Relaxed structures: Zr2Ag4Zn3

Films of Zr2Ag4Zn3 with (001) faces were cut to different thicknesses. Each has the bulk's composition, and bare surfaces. Indices refer to the conventional cell of the ordered crystal (Fmmm). The in-plane lattice was held at the bulk's, and all atoms relaxed.

Zr2Ag4Zn3 (Fmmm), relaxed in PBEsol (VASP):
{"group": "Fmmm", "cell": {"a": 4.965, "b": 8.908, "c": 13.41}, "sites": [["Ag", "16m", 0, 0.1573, 0.1737], ["Zn", "4a", 0, 0, 0], ["Zn", "8e", 0.25, 0.25, 0], ["Zr", "8i", 0, 0, 0.3767]]}

The (001) surface of Zr2Ag4Zn3 (Fmmm), 6.7 Å film, relaxed in r2SCAN (VASP):
9
Lattice="5.1469 0 0 -2.4396 4.3774 0 0 0 17.6509" pbc="T T F"
Ag 2.623 1.462 6.501
Ag 0.084 2.915 6.501
Zr 0 0 7.257
Zn 2.573 0 8.825
Zn -1.22 2.189 8.825
Zn 1.354 2.189 8.825
Zr 0 0 10.394
Ag 2.623 1.462 11.15
Ag 0.084 2.915 11.15

The (001) surface of Zr2Ag4Zn3 (Fmmm), 6.7 Å film, relaxed in PBEsol (VASP):
9
Lattice="5.0991 -0.0004 0 -2.4172 4.3372 0 0 0 17.6509" pbc="T T F"
Ag 2.598 1.448 6.516
Ag 0.083 2.889 6.516
Zr 0 0 7.261
Zn 2.55 0 8.825
Zn -1.209 2.169 8.825
Zn 1.341 2.168 8.825
Zr 0 0 10.39
Ag 2.598 1.448 11.135
Ag 0.083 2.889 11.135

The (001) surface of Zr2Ag4Zn3 (Fmmm), 13.4 Å film, relaxed in r2SCAN (VASP):
18
Lattice="5.1469 0 0 -2.4396 4.3774 0 0 0 24.3503" pbc="T T F"
Ag 2.624 1.463 6.477
Ag 0.083 2.915 6.477
Zr 0 0 7.192
Zn 2.573 0 8.818
Zn -1.22 2.189 8.802
Zn 1.354 2.189 8.818
Zr 0 0 10.37
Ag 2.7 1.505 11.157
Ag 0.007 2.873 11.157
Ag 1.227 0.684 13.194
Ag 1.48 3.693 13.194
Zr -1.22 2.189 13.98
Zn 0 0 15.548
Zn 2.573 0 15.532
Zn 1.354 2.189 15.532
Zr -1.22 2.189 17.158
Ag 1.303 0.726 17.874
Ag 1.405 3.651 17.874

The (001) surface of Zr2Ag4Zn3 (Fmmm), 13.4 Å film, relaxed in PBEsol (VASP):
18
Lattice="5.0991 -0.0004 0 -2.4172 4.3372 0 0 0 24.3503" pbc="T T F"
Ag 2.6 1.449 6.512
Ag 0.082 2.888 6.512
Zr 0 0 7.217
Zn 2.55 0 8.838
Zn -1.209 2.169 8.824
Zn 1.341 2.168 8.838
Zr 0 0 10.394
Ag 2.674 1.49 11.164
Ag 0.008 2.846 11.164
Ag 1.216 0.678 13.186
Ag 1.466 3.659 13.186
Zr -1.209 2.169 13.956
Zn 0 0 15.527
Zn 2.55 0 15.512
Zn 1.341 2.168 15.512
Zr -1.209 2.169 17.133
Ag 1.291 0.719 17.838
Ag 1.391 3.618 17.838

The (001) surface of Zr2Ag4Zn3 (Fmmm), 20.1 Å film, relaxed in r2SCAN (VASP):
27
Lattice="5.1469 0 0 -2.4396 4.3774 0 0 0 31.0496" pbc="T T F"
Ag 2.626 1.464 6.407
Ag 0.081 2.914 6.407
Zr 0 0 7.128
Zn 2.573 0 8.759
Zn -1.22 2.189 8.752
Zn 1.354 2.189 8.759
Zr 0 0 10.342
Ag 2.692 1.5 11.111
Ag 0.015 2.877 11.111
Ag 1.233 0.687 13.17
Ag 1.475 3.69 13.17
Zr -1.22 2.189 13.892
Zn 0 0 15.525
Zn 2.573 0 15.525
Zn 1.354 2.189 15.525
Zr -1.22 2.189 17.158
Ag 1.233 0.687 17.879
Ag 1.475 3.69 17.879
Ag 2.692 1.5 19.939
Ag 0.015 2.877 19.939
Zr 0 0 20.708
Zn 2.573 0 22.291
Zn -1.22 2.189 22.297
Zn 1.354 2.189 22.291
Zr 0 0 23.922
Ag 2.626 1.464 24.642
Ag 0.081 2.914 24.642

The (001) surface of Zr2Ag4Zn3 (Fmmm), 20.1 Å film, relaxed in PBEsol (VASP):
27
Lattice="5.0991 -0.0004 0 -2.4172 4.3372 0 0 0 31.0496" pbc="T T F"
Ag 2.601 1.449 6.497
Ag 0.081 2.887 6.497
Zr 0 0 7.197
Zn 2.55 0 8.825
Zn -1.209 2.169 8.817
Zn 1.341 2.168 8.825
Zr 0 0 10.405
Ag 2.668 1.487 11.156
Ag 0.014 2.85 11.156
Ag 1.221 0.68 13.192
Ag 1.461 3.656 13.192
Zr -1.209 2.169 13.892
Zn 0 0 15.525
Zn 2.55 0 15.525
Zn 1.341 2.168 15.525
Zr -1.209 2.169 17.158
Ag 1.221 0.68 17.857
Ag 1.461 3.656 17.857
Ag 2.668 1.487 19.894
Ag 0.014 2.85 19.894
Zr 0 0 20.644
Zn 2.55 0 22.225
Zn -1.209 2.169 22.233
Zn 1.341 2.168 22.225
Zr 0 0 23.852
Ag 2.601 1.449 24.553
Ag 0.081 2.887 24.553
